Relaxed structures from a DFT study of Ca on Nb's site in Nb (Im-3m)

They can include metastable forms and reference structures, such as a clean host or a free molecule. Learned potentials proposed many of the starting structures, and made any amorphous part.

A periodic cell (CaNb215), relaxed in r2SCAN:
216
Lattice="-9.9131 9.9131 9.9131 9.9131 -9.9131 9.9131 9.9131 9.9131 -9.9131" pbc="T T T"
Nb 8.174 8.174 -8.174
Nb 6.589 6.589 -6.589
Nb 9.913 6.595 -6.595
Nb 6.595 9.913 -6.595
Nb 4.957 4.957 -4.957
Nb 8.268 4.951 -4.951
Nb 11.558 4.951 -4.951
Nb 4.951 8.268 -4.951
Nb 4.951 11.558 -4.951
Nb 8.261 8.261 -4.942
Nb 3.324 3.324 -3.324
Nb 6.616 3.302 -3.302
Nb 9.913 3.3 -3.3
Nb 13.21 3.302 -3.302
Nb 3.302 6.616 -3.302
Nb 6.611 6.611 -3.297
Nb 9.913 6.604 -3.292
Nb 3.3 9.913 -3.3
Nb 6.604 9.913 -3.292
Nb 3.302 13.21 -3.302
Nb 1.739 1.739 -1.739
Nb 4.972 1.652 -1.652
Nb 8.262 1.652 -1.652
Nb 11.564 1.652 -1.652
Nb 14.855 1.652 -1.652
Nb 1.652 4.972 -1.652
Nb 1.652 8.262 -1.652
Nb 8.261 8.261 -1.651
Nb 1.652 11.564 -1.652
Nb 1.652 14.855 -1.652
Nb 4.962 4.962 -1.645
Nb 8.263 4.957 -1.65
Nb 11.563 4.957 -1.65
Nb 4.957 8.263 -1.65
Nb 4.957 11.563 -1.65
Ca 0 0 0
Nb 3.348 0 0
Nb 6.629 0 0
Nb 9.913 0 0
Nb 13.197 0 0
Nb 16.478 0 0
Nb 0 3.348 0
Nb 3.319 3.319 0
Nb 6.621 3.309 0
Nb 9.913 3.307 0
Nb 13.205 3.309 0
Nb 0 6.629 0
Nb 3.309 6.621 0
Nb 6.614 6.614 0
Nb 9.913 6.607 0
Nb 0 9.913 0
Nb 3.307 9.913 0
Nb 6.607 9.913 0
Nb 0 13.197 0
Nb 3.309 13.205 0
Nb 0 16.478 0
Nb 4.962 4.962 1.645
Nb 8.263 4.957 1.65
Nb 11.563 4.957 1.65
Nb 4.957 8.263 1.65
Nb 4.957 11.563 1.65
Nb 1.739 -1.739 1.739
Nb 4.972 -1.652 1.652
Nb 8.262 -1.652 1.652
Nb 11.564 -1.652 1.652
Nb 14.855 -1.652 1.652
Nb -1.739 1.739 1.739
Nb 1.739 1.739 1.739
Nb 4.972 1.652 1.652
Nb 8.262 1.652 1.652
Nb 11.564 1.652 1.652
Nb 14.855 1.652 1.652
Nb -1.652 4.972 1.652
Nb 1.652 4.972 1.652
Nb -1.652 8.262 1.652
Nb 1.652 8.262 1.652
Nb 8.261 8.261 1.651
Nb -1.652 11.564 1.652
Nb 1.652 11.564 1.652
Nb -1.652 14.855 1.652
Nb 1.652 14.855 1.652
Nb 3.324 -3.324 3.324
Nb 6.616 -3.302 3.302
Nb 9.913 -3.3 3.3
Nb 13.21 -3.302 3.302
Nb 0 0 3.348
Nb 3.319 0 3.319
Nb 6.621 0 3.309
Nb 9.913 0 3.307
Nb 13.205 0 3.309
Nb -3.324 3.324 3.324
Nb 0 3.319 3.319
Nb 3.324 3.324 3.324
Nb 6.616 3.302 3.302
Nb 9.913 3.3 3.3
Nb 13.21 3.302 3.302
Nb -3.302 6.616 3.302
Nb 0 6.621 3.309
Nb 3.302 6.616 3.302
Nb 6.611 6.611 3.297
Nb 9.913 6.604 3.292
Nb -3.3 9.913 3.3
Nb 0 9.913 3.307
Nb 3.3 9.913 3.3
Nb 6.604 9.913 3.292
Nb -3.302 13.21 3.302
Nb 0 13.205 3.309
Nb 3.302 13.21 3.302
Nb 8.261 8.261 4.942
Nb 4.957 -4.957 4.957
Nb 8.268 -4.951 4.951
Nb 11.558 -4.951 4.951
Nb 1.652 -1.652 4.972
Nb 4.962 -1.645 4.962
Nb 8.263 -1.65 4.957
Nb 11.563 -1.65 4.957
Nb 4.962 1.645 4.962
Nb 8.263 1.65 4.957
Nb 11.563 1.65 4.957
Nb -1.652 1.652 4.972
Nb 1.652 1.652 4.972
Nb -4.957 4.957 4.957
Nb -1.645 4.962 4.962
Nb 1.645 4.962 4.962
Nb 4.957 4.957 4.957
Nb 8.268 4.951 4.951
Nb 11.558 4.951 4.951
Nb -4.951 8.268 4.951
Nb -1.65 8.263 4.957
Nb 1.65 8.263 4.957
Nb 4.951 8.268 4.951
Nb -4.951 11.558 4.951
Nb -1.65 11.563 4.957
Nb 1.65 11.563 4.957
Nb 4.951 11.558 4.951
Nb 6.589 -6.589 6.589
Nb 9.913 -6.595 6.595
Nb 3.302 -3.302 6.616
Nb 6.611 -3.297 6.611
Nb 9.913 -3.292 6.604
Nb 0 0 6.629
Nb 3.309 0 6.621
Nb 6.614 0 6.614
Nb 9.913 0 6.607
Nb -3.302 3.302 6.616
Nb 0 3.309 6.621
Nb 3.302 3.302 6.616
Nb 6.611 3.297 6.611
Nb 9.913 3.292 6.604
Nb -6.589 6.589 6.589
Nb -3.297 6.611 6.611
Nb 0 6.614 6.614
Nb 3.297 6.611 6.611
Nb 6.589 6.589 6.589
Nb 9.913 6.595 6.595
Nb -6.595 9.913 6.595
Nb -3.292 9.913 6.604
Nb 0 9.913 6.607
Nb 3.292 9.913 6.604
Nb 6.595 9.913 6.595
Nb 8.174 -8.174 8.174
Nb -8.174 8.174 8.174
Nb 8.174 8.174 8.174
Nb 4.951 -4.951 8.268
Nb 8.261 -4.942 8.261
Nb 1.652 -1.652 8.262
Nb 8.261 -1.651 8.261
Nb 4.957 -1.65 8.263
Nb 4.957 1.65 8.263
Nb -1.652 1.652 8.262
Nb 1.652 1.652 8.262
Nb 8.261 1.651 8.261
Nb 8.261 4.942 8.261
Nb -4.951 4.951 8.268
Nb -1.65 4.957 8.263
Nb 1.65 4.957 8.263
Nb 4.951 4.951 8.268
Nb -4.942 8.261 8.261
Nb -1.651 8.261 8.261
Nb 1.651 8.261 8.261
Nb 4.942 8.261 8.261
Nb 6.595 -6.595 9.913
Nb 3.3 -3.3 9.913
Nb 6.604 -3.292 9.913
Nb 0 0 9.913
Nb 3.307 0 9.913
Nb 6.607 0 9.913
Nb -3.3 3.3 9.913
Nb 0 3.307 9.913
Nb 3.3 3.3 9.913
Nb 6.604 3.292 9.913
Nb -6.595 6.595 9.913
Nb -3.292 6.604 9.913
Nb 0 6.607 9.913
Nb 3.292 6.604 9.913
Nb 6.595 6.595 9.913
Nb 4.951 -4.951 11.558
Nb 1.652 -1.652 11.564
Nb 4.957 -1.65 11.563
Nb 4.957 1.65 11.563
Nb -1.652 1.652 11.564
Nb 1.652 1.652 11.564
Nb -4.951 4.951 11.558
Nb -1.65 4.957 11.563
Nb 1.65 4.957 11.563
Nb 4.951 4.951 11.558
Nb 3.302 -3.302 13.21
Nb 0 0 13.197
Nb 3.309 0 13.205
Nb -3.302 3.302 13.21
Nb 0 3.309 13.205
Nb 3.302 3.302 13.21
Nb 1.652 -1.652 14.855
Nb -1.652 1.652 14.855
Nb 1.652 1.652 14.855
Nb 0 0 16.478
